Relaxed crystal structures

Ta3Au (Pm-3n), relaxed in PBE:
{"group": "Pm-3n", "cell": {"a": 5.239}, "sites": [["Ta", "6c", 0.25, 0, 0.5], ["Au", "2a", 0, 0, 0]]}

Ta3Sn (Pm-3n), relaxed in PBE:
{"group": "Pm-3n", "cell": {"a": 5.32}, "sites": [["Ta", "6c", 0.25, 0, 0.5], ["Sn", "2a", 0, 0, 0]]}

Ta6SnSb (Pm-3), relaxed in PBE:
{"group": "Pm-3", "cell": {"a": 5.309}, "sites": [["Ta", "6f", 0.2513, 0, 0.5], ["Sn", "1a", 0, 0, 0], ["Sb", "1b", 0.5, 0.5, 0.5]]}

TaV2 (Fd-3m), relaxed in PBE:
{"group": "Fd-3m", "origin": 2, "cell": {"a": 7.132}, "sites": [["Ta", "8a", 0.125, 0.125, 0.125], ["V", "16d", 0.5, 0.5, 0.5]]}

TiTa (Pm-3m), relaxed in PBE:
{"group": "Pm-3m", "cell": {"a": 3.273}, "sites": [["Ta", "1a", 0, 0, 0], ["Ti", "1b", 0.5, 0.5, 0.5]]}

Ta6InSn (Pm-3), relaxed in PBE:
{"group": "Pm-3", "cell": {"a": 5.325}, "sites": [["Ta", "6f", 0.2504, 0, 0.5], ["In", "1a", 0, 0, 0], ["Sn", "1b", 0.5, 0.5, 0.5]]}

Ta6AlSn (Pm-3), relaxed in PBE:
{"group": "Pm-3", "cell": {"a": 5.266}, "sites": [["Ta", "6f", 0.2462, 0, 0.5], ["Al", "1a", 0, 0, 0], ["Sn", "1b", 0.5, 0.5, 0.5]]}

TiTa5Sn2 (P-4m2), relaxed in PBE:
{"group": "P-4m2", "cell": {"a": 5.317, "c": 5.29}, "sites": [["Ti", "1a", 0, 0, 0], ["Ta", "1d", 0, 0, 0.5], ["Ta", "4k", 0.2499, 0.5, 0.259], ["Sn", "2g", 0, 0.5, 0.7598]]}

Ta6GaSn (Pm-3), relaxed in PBE:
{"group": "Pm-3", "cell": {"a": 5.26}, "sites": [["Ta", "6f", 0.2476, 0, 0.5], ["Ga", "1a", 0, 0, 0], ["Sn", "1b", 0.5, 0.5, 0.5]]}

Ta3Nb3InSn (R3), relaxed in PBE:
{"group": "R3", "cell": {"a": 7.653, "c": 8.94}, "sites": [["Ta", "9b", 0.0009, 0.7419, 0.25], ["Nb", "9b", -0.0008, 0.2609, 0.7495], ["In", "3a", 0, 0, -0.0023], ["Sn", "3a", 0, 0, 0.5018]]}

TiTa3Nb2Sn2 (Pmm2), relaxed in PBE:
{"group": "Pmm2", "cell": {"a": 5.373, "b": 5.236, "c": 5.317}, "sites": [["Ti", "1a", 0, 0, 0], ["Ta", "1a", 0, 0, 0.4895], ["Ta", "2f", 0.245, 0.5, 0.2575], ["Nb", "2h", 0.5, 0.2531, 0.7385], ["Sn", "1b", 0, 0.5, 0.7585], ["Sn", "1c", 0.5, 0, 0.2384]]}

Ta13Sn3 (Fm-3), relaxed in PBE:
{"group": "Fm-3", "cell": {"a": 10.628}, "sites": [["Ta", "48h", 0, 0.2475, 0.1233], ["Ta", "4a", 0, 0, 0], ["Sn", "4b", 0.5, 0.5, 0.5], ["Sn", "8c", 0.25, 0.25, 0.25]]}

Ta6AuSn (Pm-3), relaxed in PBE:
{"group": "Pm-3", "cell": {"a": 5.28}, "sites": [["Ta", "6f", 0.2482, 0, 0.5], ["Au", "1a", 0, 0, 0], ["Sn", "1b", 0.5, 0.5, 0.5]]}

TiTa2V3 (R-3m), relaxed in PBE:
{"group": "R-3m", "cell": {"a": 5.002, "c": 12.975}, "sites": [["Ti", "3a", 0, 0, 0], ["V", "9d", 0.5, 0, 0.5], ["Ta", "6c", 0, 0, 0.3757]]}

TiTaNb (I4mm), relaxed in PBE:
{"group": "I4mm", "cell": {"a": 3.317, "c": 9.729}, "sites": [["Ti", "2a", 0, 0, 0], ["Nb", "2a", 0, 0, 0.3324], ["Ta", "2a", 0, 0, 0.6735]]}
